Relaxed structures: Mg4PbP2As2

One point defect at a time was put into Mg4PbP2As2: P vacancy; F interstitial. The perfect cell has 36 atoms. Its lattice was held, and the atoms relaxed.

A neutral P vacancy in Mg4PbP2As2 (P4/mmm), 36-atom cell, relaxed in r2SCAN (VASP) (doubtful: the cells may differ in a second way, such as a distortion that only some of them made, so their differences needn't come from the stated change):
{"group": "I4mm", "cell": {"a": 8.79, "c": 22.865}, "sites": [["As", "8c", 0.1478, 0.1478, 0.4289], ["As", "8c", 0.2445, 0.2445, 0.2583], ["Mg", "8d", 0, 0.2477, 0.1816], ["Mg", "8d", 0, 0.2488, 0.8329], ["Mg", "8d", 0, 0.2528, 0.3302], ["Mg", "8d", 0, 0.2603, 0.6902], ["P", "2a", 0, 0, 0.1321], ["P", "2a", 0, 0, 0.6507], ["P", "2a", 0, 0, 0.8807], ["P", "4b", 0, 0.5, 0.1335], ["P", "4b", 0, 0.5, 0.38], ["Pb", "2a", 0, 0, 0.0065], ["Pb", "2a", 0, 0, 0.5317], ["Pb", "4b", 0, 0.5, 0.0038]]}

A neutral P vacancy in Mg4PbP2As2 (P4/mmm), 36-atom cell, relaxed in PBEsol (VASP) (doubtful: the cells may differ in a second way, such as a distortion that only some of them made, so their differences needn't come from the stated change):
{"group": "I4mm", "cell": {"a": 8.754, "c": 22.798}, "sites": [["As", "8c", 0.1498, 0.1498, 0.431], ["As", "8c", 0.2449, 0.2449, 0.2581], ["Mg", "8d", 0, 0.2478, 0.1813], ["Mg", "8d", 0, 0.249, 0.8327], ["Mg", "8d", 0, 0.2491, 0.3305], ["Mg", "8d", 0, 0.2612, 0.6899], ["P", "2a", 0, 0, 0.1299], ["P", "2a", 0, 0, 0.65], ["P", "2a", 0, 0, 0.8823], ["P", "4b", 0, 0.5, 0.1313], ["P", "4b", 0, 0.5, 0.3812], ["Pb", "2a", 0, 0, 0.0058], ["Pb", "2a", 0, 0, 0.5322], ["Pb", "4b", 0, 0.5, 0.003]]}

A neutral F interstitial in Mg4PbP2As2 (P4/mmm), 36-atom cell, relaxed in r2SCAN (VASP):
{"group": "I4/mmm", "cell": {"a": 8.79, "c": 22.865}, "sites": [["As", "8f", 0.25, 0.25, 0.25], ["As", "8h", 0.2451, 0.2451, 0.5], ["F", "2a", 0, 0, 0], ["Mg", "16n", 0, 0.2454, 0.0717], ["Mg", "16n", 0, 0.2498, 0.4261], ["P", "4e", 0, 0, 0.1287], ["P", "4e", 0, 0, 0.3753], ["P", "8g", 0, 0.5, 0.1224], ["Pb", "4d", 0, 0.5, 0.25], ["Pb", "4e", 0, 0, 0.25]]}

A neutral F interstitial in Mg4PbP2As2 (P4/mmm), 36-atom cell, relaxed in PBEsol (VASP):
{"group": "I4/mmm", "cell": {"a": 8.754, "c": 22.798}, "sites": [["As", "8f", 0.25, 0.25, 0.25], ["As", "8h", 0.2448, 0.2448, 0], ["F", "2b", 0, 0, 0.5], ["Mg", "16n", 0, 0.2456, 0.428], ["Mg", "16n", 0, 0.2498, 0.0745], ["P", "4e", 0, 0, 0.1263], ["P", "4e", 0, 0, 0.3703], ["P", "8g", 0, 0.5, 0.1242], ["Pb", "4d", 0, 0.5, 0.25], ["Pb", "4e", 0, 0, 0.2499]]}
